Relaxed structures from a DFT study of an adlayer of NH on Al-terminated Al3Ti(110)

They can include metastable forms and reference structures, such as a clean host or a free molecule. Learned potentials proposed many of the starting structures, and made any amorphous part.

A slab (Al66H21N21Ti18), relaxed in rev-vdW-DF2 with the first 48 atoms held:
126
Lattice="10.842 0 0 -2.7105 12.9145 0 0 0 25" pbc="T T F"
Al 1.355 2.152 6
Al 4.066 2.152 6
Al 6.776 2.152 6
Al 9.487 2.152 6
Al -1.355 6.457 6
Al 1.355 6.457 6
Al 4.066 6.457 6
Al 6.776 6.457 6
Al -1.355 10.762 6
Al 1.355 10.762 6
Al 4.066 10.762 6
Al 6.776 10.762 6
Al 0 0 7.355
Ti 2.711 0 7.355
Al 5.421 0 7.355
Ti 8.132 0 7.355
Ti 0 4.305 7.355
Al 2.71 4.305 7.355
Ti 5.421 4.305 7.355
Al 8.132 4.305 7.355
Al 0 8.61 7.355
Ti 2.711 8.61 7.355
Al 5.421 8.61 7.355
Ti 8.131 8.61 7.355
Al 1.355 2.152 8.71
Al 4.066 2.152 8.71
Al 6.776 2.152 8.71
Al 9.487 2.152 8.71
Al -1.355 6.457 8.71
Al 1.355 6.457 8.71
Al 4.066 6.457 8.71
Al 6.776 6.457 8.71
Al -1.355 10.762 8.71
Al 1.355 10.762 8.71
Al 4.066 10.762 8.71
Al 6.776 10.762 8.71
Ti 0 0 10.066
Al 2.711 0 10.066
Ti 5.421 0 10.066
Al 8.132 0 10.066
Al 0 4.305 10.066
Ti 2.71 4.305 10.066
Al 5.421 4.305 10.066
Ti 8.132 4.305 10.066
Ti 0 8.61 10.066
Al 2.711 8.61 10.066
Ti 5.421 8.61 10.066
Al 8.131 8.61 10.066
Al 1.399 2.148 11.329
Al 9.427 2.148 11.309
Al 1.379 6.35 11.333
Al 6.836 10.737 11.284
Al 4.053 10.764 11.256
Al 9.462 6.4 11.406
Al 4.072 2.164 11.537
Al 6.748 2.153 11.544
Al 4.067 6.485 11.467
Al 6.761 6.545 11.499
Al -1.268 10.731 11.48
Al 1.382 10.714 11.622
Ti 2.699 0.09 12.716
Al 8.101 4.337 12.748
Ti 5.381 4.418 12.698
Al 0.191 8.379 12.664
Ti 8.284 8.649 12.674
Al 8.14 12.56 12.717
Ti 8.164 0.048 12.809
Ti -0.031 4.361 12.807
Al 2.666 4.392 12.781
Al 2.725 12.8 12.789
Ti 3.077 8.725 13.067
H -0.223 1.701 13.163
Al 5.917 9.307 13.323
H 4.489 11.178 13.288
N -0.097 2.562 13.722
N 1.506 7.797 13.896
N -1.097 8.235 14.039
N 5.239 10.978 14
Al 6.535 6.712 14.206
Al 3.845 2.155 14.283
Al 6.84 2.214 14.319
N 4.943 7.981 14.319
Al 3.977 6.343 14.415
Al 9.276 6.465 14.42
Al -1.714 10.63 14.355
N 5.431 5.198 14.539
Al 1.463 10.795 14.503
N 2.422 0.874 14.58
N 2.578 3.536 14.591
N 8.087 3.654 14.585
Al 1.429 6.072 14.57
N 7.995 12.176 14.612
N 8.236 0.986 14.685
N 7.496 9.58 14.686
N 2.684 12.256 14.68
N -0.193 5.307 14.82
H 1.291 8.325 14.756
H -0.835 8.675 14.936
Al 1.248 2.301 15.036
Al 9.423 2.399 15.074
N 2.855 9.671 15.114
H 2.494 0.021 15.162
H 0.181 0.05 15.186
H 5.194 0.216 15.193
H 7.797 4.421 15.201
N 5.327 2.196 15.331
H 2.908 4.201 15.299
H 5.544 4.516 15.296
H 4.828 8.39 15.261
H 7.63 8.76 15.306
N -0.165 10.712 15.327
Al 6.607 11.149 15.287
Al 3.981 11.091 15.449
H 8.102 0.344 15.487
N 7.827 6.678 15.505
H -0.286 4.671 15.624
H 2.761 8.85 15.721
N 2.768 6.3 15.787
N -0.066 2.334 16.309
H 5.322 2.197 16.355
H 7.642 6.181 16.38
H -0.182 10.683 16.352
H 2.941 5.74 16.623
N 5.369 11.352 16.602
H -0.058 2.212 17.318
H 5.436 11.425 17.612
